Relaxed crystal structures

Co3Al4 (Ia-3d), relaxed in r2SCAN:
{"group": "Ia-3d", "cell": {"a": 11.241}, "sites": [["Al", "16a", 0, 0, 0], ["Al", "48f", 0.0088, 0, 0.25], ["Co", "48g", 0.125, 0.3678, 0.8822]]}

Co3Zn4 (P-3m1), relaxed in r2SCAN:
{"group": "P-3m1", "cell": {"a": 2.595, "c": 14.969}, "sites": [["Co", "1a", 0, 0, 0], ["Co", "2d", "1/3", "2/3", 0.1302], ["Zn", "2d", "2/3", "1/3", 0.2689], ["Zn", "2d", "1/3", "2/3", 0.4228]]}

Co3Zn4 (I4/mmm), relaxed in r2SCAN:
{"group": "I4/mmm", "cell": {"a": 2.682, "c": 24.156}, "sites": [["Co", "2a", 0, 0, 0], ["Co", "4e", 0, 0, 0.2792], ["Zn", "4e", 0, 0, 0.1502], ["Zn", "4e", 0, 0, 0.429]]}

Co3Cu4 (I4/mmm), relaxed in r2SCAN:
{"group": "I4/mmm", "cell": {"a": 2.504, "c": 25.013}, "sites": [["Co", "2a", 0, 0, 0], ["Co", "4e", 0, 0, 0.4317], ["Cu", "4e", 0, 0, 0.1414], ["Cu", "4e", 0, 0, 0.2862]]}

Co3Ga4 (Cmmm), relaxed in r2SCAN:
{"group": "Cmmm", "cell": {"a": 2.877, "b": 64.328, "c": 2.855}, "sites": [["Co", "2a", 0, 0, 0], ["Co", "4i", 0, 0.0438, 0], ["Co", "4i", 0, 0.0875, 0], ["Co", "4i", 0, 0.1313, 0], ["Co", "4i", 0, 0.1755, 0], ["Ga", "4i", 0, 0.2671, 0], ["Ga", "4j", 0, 0.3024, 0.5], ["Ga", "4j", 0, 0.3465, 0.5], ["Ga", "4j", 0, 0.3905, 0.5], ["Ga", "4j", 0, 0.4343, 0.5], ["Ga", "4j", 0, 0.4781, 0.5]]}

Co3Ga4 (I-4m2), relaxed in r2SCAN:
{"group": "I-4m2", "cell": {"a": 2.83, "c": 43.928}, "sites": [["Ga", "2a", 0, 0, 0], ["Ga", "2c", 0, 0.5, 0.25], ["Ga", "4e", 0, 0, 0.066], ["Ga", "4e", 0, 0, 0.1319], ["Ga", "4e", 0, 0, 0.1981], ["Co", "4e", 0, 0, 0.467], ["Co", "4e", 0, 0, 0.401], ["Co", "4e", 0, 0, 0.3348]]}

Co3Ga4 (Amm2), no spin, relaxed in r2SCAN:
{"group": "Amm2", "cell": {"a": 2.817, "b": 2.802, "c": 44.519}, "sites": [["Ga", "2a", 0, 0, 0], ["Ga", "2a", 0, 0, 0.0659], ["Ga", "2a", 0, 0, 0.1312], ["Ga", "2a", 0, 0, 0.1961], ["Ga", "2a", 0, 0, 0.261], ["Ga", "2a", 0, 0, 0.3262], ["Ga", "2a", 0, 0, 0.392], ["Ga", "2a", 0, 0, 0.4487], ["Co", "2b", 0.5, 0, 0.5335], ["Co", "2b", 0.5, 0, 0.599], ["Co", "2b", 0.5, 0, 0.6637], ["Co", "2b", 0.5, 0, 0.7285], ["Co", "2b", 0.5, 0, 0.7933], ["Co", "2b", 0.5, 0, 0.8585]]}

Co3Ga4 (Amm2), relaxed in r2SCAN:
{"group": "Amm2", "cell": {"a": 2.867, "b": 2.778, "c": 44.629}, "sites": [["Ga", "2a", 0, 0, 0], ["Ga", "2a", 0, 0, 0.0654], ["Ga", "2a", 0, 0, 0.1306], ["Ga", "2a", 0, 0, 0.1957], ["Ga", "2a", 0, 0, 0.2608], ["Ga", "2a", 0, 0, 0.326], ["Ga", "2a", 0, 0, 0.3913], ["Ga", "2a", 0, 0, 0.4482], ["Co", "2b", 0.5, 0, 0.5329], ["Co", "2b", 0.5, 0, 0.5981], ["Co", "2b", 0.5, 0, 0.6631], ["Co", "2b", 0.5, 0, 0.7283], ["Co", "2b", 0.5, 0, 0.7934], ["Co", "2b", 0.5, 0, 0.8584]]}
